Relaxed structures from a DFT study of interstitial N at the 90° Shockley partial in Si (Fd-3m)

They can include metastable forms and reference structures, such as a clean host or a free molecule. Learned potentials proposed many of the starting structures, and made any amorphous part.

The defect in the dipole's cell (NSi576, charge -1), relaxed in r2SCAN:
577
Lattice="18.8602 -18.9094 0.0129 21.0645 18.9094 -0.0214 0 0 15.3992" pbc="T T T"
Si 19.637 -16.149 0.02
Si 21.825 -15.348 0.023
Si 15.061 -13.009 0.016
Si 21.737 -12.991 0.016
Si 17.284 -12.209 0.02
Si 23.921 -12.161 0.015
Si 10.549 -9.862 0.021
Si 17.261 -9.842 0.016
Si 23.901 -9.818 0.011
Si 19.487 -9.054 0.014
Si 19.525 -6.693 0.014
Si 26.135 -6.696 0.004
Si 8.258 -5.882 0.012
Si 15.073 -5.896 0.008
Si 21.754 -5.901 0.01
Si 28.348 -5.934 0.027
Si 28.403 -3.59 0.045
Si 8.184 -3.508 0.001
Si 15.174 -3.53 0.007
Si 21.869 -3.542 0.01
Si 3.674 -2.755 0.02
Si 17.45 -2.757 0.007
Si 24.107 -2.751 0
Si 17.752 -0.409 0.015
Si 1.082 0.398 0.031
Si 19.993 0.397 -0.002
Si 20.267 2.748 0.009
Si 27.019 2.71 -0.005
Si 34 2.676 0.011
Si 7.338 2.791 0.004
Si 13.745 2.892 0.018
Si 22.517 3.543 0.011
Si 36.206 3.533 0.005
Si 15.956 3.601 0.008
Si 29.353 5.85 0.039
Si 16.017 5.936 0.007
Si 22.62 5.903 0.007
Si 31.605 6.647 0.005
Si 18.226 6.712 0.003
Si 24.864 6.68 0.013
Si 24.892 9.048 0.006
Si 18.246 9.059 0
Si 13.849 9.823 0.018
Si 27.128 9.831 0.016
Si 20.454 9.853 -0.003
Si 13.823 12.156 0.043
Si 20.417 12.209 -0.009
Si 27.101 12.207 0.002
Si 22.626 12.998 -0.006
Si 22.53 15.356 -0.011
Si 30.603 -2.833 0.138
Si 3.345 -0.396 0.085
Si 7.627 0.428 0.075
Si 29.32 3.462 0.069
Si 13.351 0.61 0.266
Si 31.123 -0.609 0.819
Si 11.137 0.615 1.258
Si 33.359 -0.591 1.672
Si 11.722 -3.424 1.809
Si 10.578 2.866 1.762
Si 16.316 -16.151 1.937
Si 18.517 -15.349 1.945
Si 18.419 -12.992 1.941
Si 25.023 -12.96 1.925
Si 13.893 -12.258 1.94
Si 20.626 -12.2 1.939
Si 13.892 -9.864 1.933
Si 20.597 -9.843 1.936
Si 27.188 -9.82 1.908
Si 16.132 -9.063 1.942
Si 29.407 -9.098 1.926
Si 9.43 -9.037 1.947
Si 22.805 -9.043 1.937
Si 29.406 -6.78 1.934
Si 16.17 -6.687 1.944
Si 22.837 -6.692 1.936
Si 9.435 -6.633 1.934
Si 18.418 -5.907 1.94
Si 25.051 -5.91 1.928
Si 11.688 -5.822 1.872
Si 25.142 -3.558 1.935
Si 4.831 -3.532 1.948
Si 18.528 -3.543 1.943
Si 33.75 -2.888 1.92
Si 20.78 -2.751 1.932
Si 14.061 -2.702 1.911
Si 21.052 -0.397 1.924
Si 27.591 -0.425 1.929
Si 23.321 0.393 1.884
Si 37.686 0.398 1.883
Si 23.621 2.744 1.931
Si 4.073 2.761 1.937
Si 16.971 2.75 1.936
Si 32.726 3.379 1.928
Si 19.196 3.546 1.935
Si 25.911 3.502 1.937
Si 6.225 3.607 1.909
Si 12.713 3.727 1.923
Si 32.716 5.797 1.924
Si 19.299 5.902 1.928
Si 25.984 5.878 1.935
Si 12.736 6.034 1.93
Si 14.952 6.733 1.932
Si 21.522 6.699 1.93
Si 8.341 6.767 1.864
Si 28.262 9.042 1.945
Si 14.955 9.06 1.936
Si 21.555 9.059 1.925
Si 23.779 9.85 1.927
Si 17.151 9.853 1.921
Si 17.11 12.199 1.911
Si 23.752 12.215 1.923
Si 19.303 12.994 1.915
Si 25.976 13.012 1.927
Si 19.199 15.345 1.9
Si 21.387 16.147 1.909
Si 21.065 18.505 1.915
Si 31.597 -6.009 2.008
Si 27.356 -2.785 1.962
Si 7.056 -2.704 1.958
Si 14.534 -0.374 2.011
Si 4.476 0.415 2.005
Si 16.754 0.397 1.962
Si 30.371 2.649 2.047
Si 28.244 6.647 1.973
Si 31.578 -3.682 2.063
Si 6.789 -0.338 2.111
Si 29.77 0.349 2.401
Si 11.238 -0.342 3.468
Si 34.289 0.345 3.663
Si 9.468 3.681 3.698
Si 26.089 -9.071 3.84
Si 12.776 -9.031 3.85
Si 12.794 -6.631 3.828
Si 10.661 -2.648 3.757
Si 24.292 -0.403 3.848
Si 36.584 -0.411 3.777
Si 1.089 0.403 3.842
Si 26.509 0.368 3.824
Si 33.988 2.706 3.824
Si 13.688 2.78 3.829
Si 36.209 3.533 3.834
Si 9.449 6.005 3.765
Si 18.237 9.04 3.843
Si 20.445 9.84 3.849
Si 20.41 12.197 3.841
Si 22.617 12.989 3.844
Si 22.513 15.346 3.835
Si 18.11 16.148 3.831
Si 19.641 -16.147 3.87
Si 21.827 -15.344 3.873
Si 15.063 -13.011 3.86
Si 21.731 -12.993 3.865
Si 17.286 -12.214 3.863
Si 23.923 -12.196 3.86
Si 10.546 -9.869 3.866
Si 23.89 -9.852 3.858
Si 17.263 -9.849 3.862
Si 19.488 -9.061 3.861
Si 19.523 -6.701 3.86
Si 26.094 -6.744 3.852
Si 28.309 -6.041 3.853
Si 15.057 -5.87 3.867
Si 21.747 -5.905 3.859
Si 8.321 -5.799 3.868
Si 28.329 -3.733 3.864
Si 34.821 -3.612 3.865
Si 15.133 -3.493 3.873
Si 21.852 -3.549 3.858
Si 8.309 -3.385 3.857
Si 3.65 -2.764 3.863
Si 24.076 -2.758 3.856
Si 17.428 -2.744 3.87
Si 3.325 -0.404 3.871
Si 17.725 -0.394 3.926
Si 13.437 0.423 3.905
Si 19.993 0.398 3.879
Si 20.272 2.749 3.859
Si 26.984 2.701 3.895
Si 7.294 2.892 3.86
Si 15.907 3.545 3.857
Si 22.521 3.544 3.854
Si 29.352 5.832 3.922
Si 15.998 5.895 3.853
Si 22.626 5.908 3.853
Si 31.607 6.637 3.858
Si 18.21 6.688 3.851
Si 24.871 6.693 3.854
Si 11.643 6.768 3.852
Si 11.641 9.087 3.856
Si 24.906 9.068 3.851
Si 13.86 9.808 3.867
Si 27.145 9.872 3.86
Si 13.847 12.129 3.889
Si 27.142 12.261 3.85
Si 16.022 12.955 3.852
Si 30.463 -2.869 3.999
Si 29.319 3.434 3.991
Si 7.7 0.601 4.128
Si 29.879 -0.629 4.56
Si 9.905 0.605 5.127
Si 27.684 -0.618 5.575
Si 10.445 2.849 5.63
Si 11.713 -3.433 5.743
Si 33.441 -0.427 5.679
Si 37.694 0.396 5.709
Si 8.354 6.744 5.715
Si 21.098 18.512 5.746
Si 16.295 -16.155 5.787
Si 18.503 -15.358 5.794
Si 18.41 -12.999 5.793
Si 25.02 -12.947 5.798
Si 13.939 -12.207 5.786
Si 20.618 -12.21 5.791
Si 20.586 -9.854 5.789
Si 13.915 -9.831 5.774
Si 27.194 -9.832 5.76
Si 22.794 -9.062 5.783
Si 29.4 -9.071 5.79
Si 9.429 -9.043 5.792
Si 16.151 -9.048 5.785
Si 16.183 -6.681 5.782
Si 22.817 -6.716 5.785
Si 29.4 -6.75 5.796
Si 9.434 -6.642 5.789
Si 31.608 -6.018 5.819
Si 18.428 -5.906 5.785
Si 25.027 -5.947 5.778
Si 11.683 -5.83 5.767
Si 25.087 -3.612 5.784
Si 4.811 -3.546 5.782
Si 18.536 -3.548 5.785
Si 27.295 -2.905 5.772
Si 20.785 -2.751 5.785
Si 33.705 -2.795 5.763
Si 7.023 -2.707 5.774
Si 14.024 -2.696 5.823
Si 21.059 -0.4 5.798
Si 4.308 0.407 5.826
Si 23.289 0.407 5.787
Si 16.959 2.747 5.788
Si 4.073 2.772 5.786
Si 23.597 2.756 5.789
Si 19.193 3.539 5.784
Si 25.869 3.532 5.793
Si 32.859 3.508 5.785
Si 6.231 3.628 5.803
Si 12.659 3.579 5.757
Si 12.703 5.924 5.762
Si 19.296 5.899 5.779
Si 25.969 5.899 5.787
Si 32.783 5.882 5.777
Si 14.921 6.678 5.776
Si 21.523 6.69 5.78
Si 28.223 6.677 5.812
Si 14.946 9.012 5.78
Si 21.552 9.052 5.775
Si 28.254 9.06 5.79
Si 17.147 9.814 5.771
Si 23.777 9.84 5.777
Si 17.124 12.156 5.762
Si 23.745 12.205 5.77
Si 19.307 12.989 5.766
Si 25.966 13 5.774
Si 19.219 15.346 5.757
Si 21.404 16.149 5.764
Si 31.584 -3.696 5.854
Si 6.519 -0.373 5.887
Si 16.602 0.404 5.856
Si 30.634 2.684 5.887
Si 14.275 -0.335 5.953
Si 31.265 0.375 6.105
Si 9.812 -0.373 7.314
Si 10.408 -2.681 7.6
Si 26.747 0.337 7.571
Si 34.496 0.359 7.603
Si 9.462 3.672 7.59
Si 9.44 5.994 7.643
Si 19.632 -16.15 7.723
Si 21.821 -15.35 7.723
Si 15.068 -13 7.717
Si 21.734 -12.993 7.717
Si 17.289 -12.205 7.72
Si 23.919 -12.164 7.715
Si 10.549 -9.861 7.718
Si 17.262 -9.839 7.716
Si 23.897 -9.823 7.711
Si 12.786 -9.051 7.701
Si 19.487 -9.053 7.715
Si 26.105 -9.043 7.686
Si 12.817 -6.666 7.679
Si 19.522 -6.693 7.716
Si 26.128 -6.704 7.7
Si 8.258 -5.881 7.713
Si 15.075 -5.895 7.71
Si 21.75 -5.902 7.712
Si 28.342 -5.944 7.718
Si 28.388 -3.602 7.721
Si 34.816 -3.631 7.662
Si 8.183 -3.508 7.701
Si 15.176 -3.529 7.71
Si 21.857 -3.542 7.715
Si 3.673 -2.754 7.723
Si 17.452 -2.756 7.713
Si 24.09 -2.751 7.706
Si 17.757 -0.407 7.727
Si 24.44 -0.405 7.651
Si 36.711 -0.409 7.666
Si 1.066 0.396 7.74
Si 20.001 0.396 7.719
Si 20.266 2.748 7.714
Si 27.022 2.698 7.675
Si 34.01 2.7 7.712
Si 7.336 2.789 7.704
Si 13.746 2.892 7.719
Si 29.328 3.445 7.74
Si 22.515 3.542 7.718
Si 36.218 3.544 7.705
Si 15.956 3.601 7.71
Si 29.358 5.838 7.716
Si 16.017 5.936 7.709
Si 22.619 5.902 7.711
Si 31.608 6.647 7.7
Si 11.644 6.736 7.682
Si 18.226 6.711 7.705
Si 24.863 6.681 7.716
Si 24.891 9.048 7.707
Si 11.643 9.058 7.688
Si 18.246 9.058 7.704
Si 13.86 9.79 7.701
Si 27.126 9.835 7.718
Si 20.454 9.853 7.7
Si 13.846 12.111 7.712
Si 20.417 12.209 7.697
Si 27.099 12.209 7.704
Si 16.024 12.94 7.675
Si 22.626 12.999 7.697
Si 22.529 15.358 7.695
Si 18.109 16.136 7.677
Si 30.604 -2.889 7.805
Si 3.336 -0.396 7.788
Si 7.626 0.427 7.775
Si 13.352 0.61 7.967
Si 31.148 -0.635 8.224
Si 11.137 0.614 8.957
Si 33.295 -0.61 9.361
Si 11.722 -3.424 9.509
Si 10.578 2.865 9.462
Si 16.31 -16.152 9.648
Si 18.512 -15.349 9.649
Si 18.417 -12.992 9.643
Si 25.02 -12.962 9.625
Si 13.894 -12.256 9.64
Si 20.625 -12.2 9.641
Si 13.894 -9.863 9.633
Si 20.598 -9.843 9.637
Si 27.184 -9.826 9.607
Si 16.134 -9.062 9.643
Si 29.4 -9.101 9.625
Si 9.431 -9.039 9.646
Si 22.806 -9.042 9.637
Si 29.399 -6.783 9.631
Si 16.172 -6.685 9.646
Si 22.841 -6.691 9.635
Si 9.435 -6.635 9.633
Si 18.421 -5.906 9.643
Si 25.056 -5.906 9.626
Si 11.688 -5.823 9.572
Si 25.154 -3.553 9.628
Si 18.532 -3.542 9.649
Si 33.754 -2.897 9.598
Si 27.371 -2.781 9.645
Si 14.061 -2.701 9.613
Si 20.787 -2.749 9.643
Si 21.086 -0.399 9.641
Si 27.632 -0.425 9.588
Si 23.374 0.386 9.613
Si 37.668 0.394 9.637
Si 23.634 2.74 9.631
Si 4.07 2.76 9.638
Si 16.971 2.753 9.64
Si 32.726 3.388 9.626
Si 19.197 3.546 9.639
Si 25.924 3.49 9.63
Si 6.222 3.605 9.608
Si 12.712 3.728 9.623
Si 32.718 5.801 9.62
Si 19.298 5.902 9.632
Si 25.992 5.868 9.629
Si 12.735 6.035 9.631
Si 14.951 6.734 9.634
Si 21.522 6.699 9.633
Si 8.338 6.762 9.563
Si 28.266 9.032 9.64
Si 14.954 9.061 9.64
Si 21.554 9.059 9.628
Si 23.779 9.849 9.63
Si 17.15 9.852 9.627
Si 17.11 12.196 9.623
Si 23.751 12.214 9.626
Si 19.301 12.996 9.622
Si 25.975 13.012 9.629
Si 19.197 15.347 9.617
Si 21.384 16.147 9.618
Si 21.052 18.504 9.636
Si 31.616 -6.092 9.665
Si 31.625 -3.796 9.678
Si 4.829 -3.532 9.652
Si 7.054 -2.705 9.659
Si 14.534 -0.374 9.714
Si 4.471 0.414 9.706
Si 16.753 0.399 9.668
Si 30.383 2.649 9.705
Si 28.253 6.634 9.662
Si 6.786 -0.339 9.81
Si 29.828 0.335 9.812
Si 11.236 -0.342 11.167
Si 34.15 0.316 11.402
Si 9.467 3.681 11.397
Si 26.091 -9.066 11.539
Si 12.777 -9.031 11.55
Si 26.106 -6.736 11.549
Si 12.795 -6.631 11.528
Si 28.365 -3.698 11.549
Si 10.66 -2.648 11.457
Si 36.505 -0.404 11.519
Si 33.954 2.692 11.529
Si 13.687 2.781 11.53
Si 36.185 3.516 11.54
Si 9.449 6.006 11.465
Si 18.235 9.041 11.548
Si 24.91 9.062 11.549
Si 20.407 12.198 11.546
Si 27.144 12.255 11.549
Si 22.615 12.989 11.547
Si 22.51 15.345 11.542
Si 18.086 16.162 11.538
Si 19.639 -16.147 11.573
Si 21.825 -15.343 11.574
Si 15.054 -13.023 11.562
Si 21.731 -12.992 11.566
Si 17.279 -12.219 11.566
Si 23.923 -12.193 11.56
Si 10.548 -9.87 11.566
Si 17.262 -9.852 11.563
Si 23.893 -9.849 11.558
Si 19.489 -9.061 11.562
Si 19.531 -6.699 11.562
Si 28.314 -6.014 11.551
Si 15.057 -5.87 11.568
Si 21.758 -5.9 11.561
Si 8.322 -5.802 11.567
Si 34.793 -3.594 11.57
Si 15.133 -3.493 11.574
Si 21.876 -3.544 11.561
Si 8.309 -3.387 11.557
Si 30.551 -2.975 11.566
Si 3.648 -2.764 11.566
Si 24.111 -2.753 11.56
Si 17.429 -2.743 11.572
Si 3.323 -0.404 11.574
Si 17.733 -0.394 11.627
Si 24.408 -0.406 11.569
Si 1.087 0.403 11.552
Si 13.433 0.424 11.605
Si 20.006 0.396 11.582
Si 26.672 0.357 11.565
Si 20.279 2.749 11.56
Si 27.01 2.705 11.588
Si 7.293 2.892 11.559
Si 22.531 3.541 11.553
Si 15.904 3.551 11.56
Si 29.362 5.819 11.611
Si 15.994 5.902 11.559
Si 22.631 5.905 11.552
Si 31.609 6.636 11.555
Si 18.208 6.69 11.554
Si 24.878 6.685 11.55
Si 11.642 6.771 11.552
Si 11.637 9.09 11.557
Si 13.857 9.812 11.574
Si 20.443 9.842 11.552
Si 27.15 9.862 11.557
Si 13.837 12.133 11.6
Si 16.009 12.969 11.556
Si 30.628 -0.678 11.736
Si 29.333 3.421 11.673
Si 7.702 0.602 11.826
Si 9.906 0.606 12.826
N 29.617 -0.364 13.209
Si 33.073 -0.434 13.335
Si 10.444 2.85 13.33
Si 11.712 -3.434 13.442
Si 27.883 -0.555 13.384
Si 37.681 0.391 13.412
Si 8.354 6.746 13.415
Si 16.289 -16.16 13.488
Si 18.497 -15.359 13.496
Si 18.409 -12.999 13.493
Si 25.02 -12.946 13.498
Si 13.93 -12.213 13.486
Si 20.619 -12.206 13.492
Si 13.913 -9.836 13.474
Si 20.593 -9.848 13.489
Si 27.192 -9.831 13.459
Si 16.149 -9.051 13.485
Si 22.803 -9.05 13.482
Si 29.395 -9.067 13.49
Si 9.43 -9.046 13.492
Si 16.184 -6.683 13.481
Si 22.838 -6.7 13.485
Si 29.389 -6.746 13.496
Si 9.434 -6.645 13.488
Si 31.589 -6.006 13.534
Si 18.43 -5.906 13.484
Si 25.054 -5.921 13.478
Si 11.682 -5.831 13.466
Si 25.153 -3.577 13.482
Si 4.814 -3.549 13.481
Si 18.543 -3.547 13.482
Si 27.376 -2.846 13.482
Si 33.65 -2.761 13.455
Si 7.025 -2.707 13.473
Si 14.022 -2.696 13.521
Si 20.795 -2.75 13.482
Si 21.087 -0.4 13.493
Si 4.313 0.407 13.524
Si 16.596 0.405 13.549
Si 23.332 0.4 13.478
Si 16.959 2.747 13.486
Si 4.075 2.772 13.485
Si 23.612 2.752 13.486
Si 19.194 3.539 13.48
Si 25.885 3.527 13.49
Si 32.846 3.5 13.496
Si 6.232 3.629 13.503
Si 12.658 3.582 13.456
Si 12.703 5.927 13.462
Si 19.297 5.899 13.478
Si 25.975 5.894 13.486
Si 32.773 5.874 13.479
Si 14.916 6.691 13.483
Si 21.525 6.69 13.476
Si 28.232 6.663 13.509
Si 14.937 9.03 13.494
Si 28.258 9.049 13.488
Si 21.554 9.051 13.473
Si 17.141 9.822 13.473
Si 23.78 9.836 13.474
Si 17.112 12.165 13.464
Si 23.747 12.202 13.468
Si 19.297 12.994 13.467
Si 25.969 12.996 13.471
Si 19.2 15.352 13.458
Si 21.391 16.15 13.466
Si 21.089 18.513 13.453
Si 31.552 -3.686 13.553
Si 6.523 -0.373 13.585
Si 14.271 -0.335 13.65
Si 30.609 2.714 13.61
Si 30.92 0.402 14.095
Si 9.812 -0.373 15.013
Si 34.41 0.332 15.202
Si 10.409 -2.681 15.299
Si 36.653 -0.404 15.34
Si 26.766 0.349 15.294
Si 9.463 3.674 15.29
Si 9.441 5.997 15.342
Si 12.785 -9.052 15.4
Si 26.108 -9.036 15.386
Si 12.816 -6.666 15.378
Si 34.78 -3.607 15.353
Si 24.454 -0.407 15.362
Si 11.645 6.74 15.382
Si 11.642 9.062 15.387
Si 16.008 12.961 15.373
Si 18.084 16.146 15.375
